Relaxed structures from a DFT study of these cases:
- ZrCl4 adsorbed on a full inhibitor layer of butanethiol (bound by BuSH → C4H9* + S* + ½ H2; 2.7 per nm²) on bare W(110)
- the reaction ZrCl4 → ZrCl3* + Cl* at a full inhibitor layer of butanethiol (bound by BuSH → C4H9* + S* + ½ H2; 2.7 per nm²) on bare W(110)
- the reaction [S]* + ZrCl4 → Cl* + [S]ZrCl3* at a full inhibitor layer of butanethiol (bound by BuSH → C4H9* + S* + ½ H2; 2.7 per nm²) on bare W(110)
- ZrCl4 adsorbed on a full inhibitor layer of butanethiol (bound by BuSH → C4H9* + S* + ½ H2; 2.7 per nm²), less one molecule per cell, on bare W(110)
- the reaction ZrCl4 → ZrCl3* + Cl* at a full inhibitor layer of butanethiol (bound by BuSH → C4H9* + S* + ½ H2; 2.7 per nm²), less one molecule per cell, on bare W(110)

They can include metastable forms and reference structures, such as a clean host or a free molecule. Learned potentials proposed many of the starting structures, and made any amorphous part.

A slab (C12Cl4H27S3W84Zr), relaxed in r2SCAN+rVV10 with the first 42 atoms held:
131
Lattice="12.9382 0 0 -5.9863 11.47 0 0 0 25" pbc="T T F"
W 3.862 0.273 6
W 11.586 0.819 6
W 6.373 1.365 6
W 1.159 1.912 6
W 8.883 2.458 6
W 3.669 3.004 6
W -1.545 3.55 6
W 6.179 4.096 6
W 0.965 4.643 6
W 8.69 5.189 6
W 3.476 5.735 6
W -1.738 6.281 6
W 5.986 6.827 6
W 0.772 7.374 6
W 8.497 7.92 6
W 3.283 8.466 6
W -1.931 9.012 6
W 5.793 9.558 6
W 0.579 10.104 6
W -4.635 10.651 6
W 3.09 11.197 6
W 0 0 8.235
W 7.724 0.546 8.235
W 2.51 1.092 8.235
W 10.235 1.639 8.235
W 5.021 2.185 8.235
W -0.193 2.731 8.235
W 7.531 3.277 8.235
W 2.317 3.823 8.235
W 10.042 4.37 8.235
W 4.828 4.916 8.235
W -0.386 5.462 8.235
W 7.338 6.008 8.235
W 2.124 6.554 8.235
W -3.09 7.101 8.235
W 4.635 7.647 8.235
W -0.579 8.193 8.235
W 7.145 8.739 8.235
W 1.931 9.285 8.235
W -3.283 9.832 8.235
W 4.441 10.378 8.235
W -0.772 10.924 8.235
W 3.872 0.255 10.443
W 6.389 1.345 10.43
W -1.558 3.563 10.427
W 0.991 4.64 10.447
W 11.589 0.831 10.482
W 1.161 1.902 10.466
W 8.897 2.468 10.484
W 3.667 3.016 10.468
W 6.176 4.104 10.487
W 8.686 5.197 10.505
W 3.481 5.733 10.488
W -1.741 6.284 10.476
W 5.973 6.824 10.46
W 0.774 7.38 10.502
W 8.475 7.941 10.456
W 3.279 8.459 10.483
W -1.928 9.014 10.489
W 5.797 9.574 10.471
W 0.579 10.095 10.485
W -4.639 10.674 10.497
W 3.099 11.196 10.486
W 2.641 1.089 12.635
W 5.078 2.15 12.624
W -0.232 2.795 12.591
W 2.349 3.799 12.641
W -0.366 5.451 12.604
W -3.133 7.183 12.631
W 4.611 7.699 12.641
W 7.106 8.683 12.62
W 4.455 10.438 12.647
W -0.74 10.944 12.642
W 0.057 0.038 12.731
W 7.792 0.567 12.652
W 10.267 1.669 12.701
W 7.515 3.227 12.656
W 10.052 4.397 12.727
W 4.824 4.861 12.724
W 7.349 6.04 12.672
W 2.134 6.52 12.726
W -0.643 8.169 12.707
W 1.914 9.215 12.698
W -3.331 9.839 12.732
S 1.131 1.905 14.316
C -5.032 9.943 14.347
C 9.478 0.376 14.391
S 8.302 4.604 14.432
S -1.679 6.397 14.38
H 1.612 5.901 14.541
C 2.966 7.715 14.468
H 10.712 2.253 14.59
Cl 0.103 9.657 14.622
H 8.41 0.262 14.719
H 4.06 7.751 14.744
H 7.276 9.054 14.672
H -2.795 9.886 14.693
H 7.243 10.809 14.669
H 3.966 10.854 14.683
H 2.597 8.701 14.827
C 10.097 1.493 15.215
C 2.276 6.588 15.218
C -3.798 9.977 15.247
Zr 5.4 2.641 15.291
Cl 5.187 5.082 15.328
H 9.3 2.119 15.618
H 3.017 5.881 15.582
H -3.703 10.967 15.706
H -3.938 7.907 15.801
H 11.854 0.447 15.868
H 0.488 7.538 15.966
C 11.056 1.055 16.31
H 0.268 5.062 16.311
C 1.321 6.95 16.349
C -3.793 8.872 16.3
H -0.756 2.902 16.365
H -1.659 8.598 16.518
Cl 7.015 1.462 16.618
Cl 3.494 2.086 16.605
H -4.666 9.032 16.942
H 10.503 0.406 16.998
C 0.798 5.693 17.03
C 11.643 2.246 17.053
H 1.862 7.582 17.063
C -2.523 8.855 17.134
H 10.854 2.833 17.528
H 1.614 5.101 17.452
H -2.333 9.831 17.589
H -0.593 1.927 17.825
H 0.1 5.938 17.832
H -2.593 8.115 17.932

A slab (C12H27S3W84), relaxed in r2SCAN+rVV10 with the first 42 atoms held:
126
Lattice="12.9382 0 0 -5.9863 11.47 0 0 0 25" pbc="T T F"
W 3.862 0.273 6
W 11.586 0.819 6
W 6.373 1.365 6
W 1.159 1.912 6
W 8.883 2.458 6
W 3.669 3.004 6
W -1.545 3.55 6
W 6.179 4.096 6
W 0.965 4.643 6
W 8.69 5.189 6
W 3.476 5.735 6
W -1.738 6.281 6
W 5.986 6.827 6
W 0.772 7.374 6
W 8.497 7.92 6
W 3.283 8.466 6
W -1.931 9.012 6
W 5.793 9.558 6
W 0.579 10.104 6
W -4.635 10.651 6
W 3.09 11.197 6
W 0 0 8.235
W 7.724 0.546 8.235
W 2.51 1.092 8.235
W 10.235 1.639 8.235
W 5.021 2.185 8.235
W -0.193 2.731 8.235
W 7.531 3.277 8.235
W 2.317 3.823 8.235
W 10.042 4.37 8.235
W 4.828 4.916 8.235
W -0.386 5.462 8.235
W 7.338 6.008 8.235
W 2.124 6.554 8.235
W -3.09 7.101 8.235
W 4.635 7.647 8.235
W -0.579 8.193 8.235
W 7.145 8.739 8.235
W 1.931 9.285 8.235
W -3.283 9.832 8.235
W 4.441 10.378 8.235
W -0.772 10.924 8.235
W 3.879 0.246 10.448
W -1.546 3.547 10.418
W 5.973 6.84 10.432
W 11.59 0.824 10.48
W 6.378 1.373 10.463
W 1.166 1.901 10.472
W 8.876 2.457 10.486
W 3.67 2.994 10.475
W 6.179 4.106 10.483
W 0.975 4.633 10.47
W 8.681 5.202 10.484
W 3.471 5.732 10.486
W -1.747 6.281 10.499
W 0.774 7.366 10.493
W 8.487 7.927 10.482
W 3.275 8.465 10.476
W -1.946 8.991 10.488
W 5.801 9.57 10.474
W 0.581 10.111 10.462
W -4.631 10.66 10.497
W 3.096 11.203 10.483
W 2.615 1.085 12.619
W 5.063 2.188 12.621
W -0.244 2.777 12.608
W 10.056 4.303 12.614
W 4.807 4.878 12.615
W 4.629 7.676 12.646
W 7.125 8.715 12.628
W 4.465 10.437 12.635
W -0.746 10.925 12.589
W 0.056 0.024 12.72
W 7.762 0.527 12.669
W 10.241 1.638 12.712
W 7.509 3.284 12.684
W 2.34 3.809 12.659
W -0.42 5.453 12.657
W 7.273 6.054 12.654
W 2.137 6.527 12.727
W -3.132 7.089 12.725
W -0.572 8.242 12.665
W 1.915 9.216 12.651
W -3.31 9.82 12.745
C 9.443 0.362 14.409
S 1.277 2.098 14.35
S 8.5 4.868 14.374
S -1.389 6.847 14.424
C 2.967 7.816 14.39
C -5.026 9.961 14.397
H 10.561 2.299 14.622
H 8.355 0.211 14.689
H 1.719 5.97 14.665
H 4.058 7.948 14.671
H 2.509 8.812 14.683
H -2.755 9.966 14.673
H 7.261 10.843 14.694
H 3.937 10.856 14.715
H 7.298 9.092 14.761
C 10.015 1.497 15.249
C -3.757 10.036 15.246
C 2.37 6.721 15.262
H 3.17 6.081 15.643
H 9.194 2.082 15.673
H -3.672 11.039 15.674
H 11.838 0.54 15.824
H -3.747 7.98 15.861
H 0.692 7.858 15.951
C 11.031 1.102 16.308
H -0.865 2.996 16.314
C -3.661 8.966 16.328
C 1.46 7.209 16.381
H 0.229 5.432 16.471
H -1.501 8.978 16.454
H 10.548 0.42 17.017
C 11.597 2.318 17.026
H -4.524 9.082 16.994
C 0.82 6.058 17.143
H 2.063 7.829 17.056
C -2.365 9.074 17.117
H 10.807 2.873 17.538
H 1.578 5.426 17.611
H -2.294 10.038 17.626
H -0.592 2.032 17.766
H 0.155 6.426 17.926
H -2.297 8.286 17.869
